Relaxed structures from a DFT study of gaseous BCl(OEt); name: chloro(ethoxo)boron

They can include metastable forms and fragments. An ion may have rearranged or come apart. Learned potentials proposed many of the starting structures.

The neutral form of BCl(OEt) (1 B, 2 C, 1 Cl, 5 H and 1 O atoms, doublet), relaxed in ωB97X-D3(BJ):
10
pbc="F F F"
B -0.553 -1.52 1.34
Cl -1.9 -2.471 1.932
C 0.297 0.565 -1.182
C 0.392 0.477 0.326
O -0.705 -0.301 0.839
H 1.097 1.201 -1.569
H 0.393 -0.426 -1.632
H -0.663 0.991 -1.481
H 1.335 0.022 0.641
H 0.307 1.463 0.786

The cation of BCl(OEt) (1 B, 2 C, 1 Cl, 5 H and 1 O atoms, charge +1, singlet), relaxed in ωB97X-D3(BJ):
10
pbc="F F F"
B -1.562 -0.803 1.311
Cl -2.956 -1.51 1.806
C 0.546 0.273 -1.176
C 0.684 0.359 0.317
O -0.516 -0.276 0.961
H 1.434 0.741 -1.609
H 0.509 -0.762 -1.517
H -0.33 0.818 -1.53
H 1.516 -0.211 0.725
H 0.674 1.372 0.713

The anion of BCl(OEt) (1 B, 2 C, 1 Cl, 5 H and 1 O atoms, charge -1, singlet), relaxed in ωB97X-D3(BJ):
10
pbc="F F F"
B 2.494 -1.352 -0.314
Cl -2.061 1.89 1.61
C -0.562 -0.176 -0.753
C 0.355 0.08 0.417
O 1.629 -0.611 0.231
H -0.777 -1.244 -0.854
H -0.117 0.185 -1.684
H -1.484 0.371 -0.545
H -0.062 -0.278 1.354
H 0.585 1.135 0.536
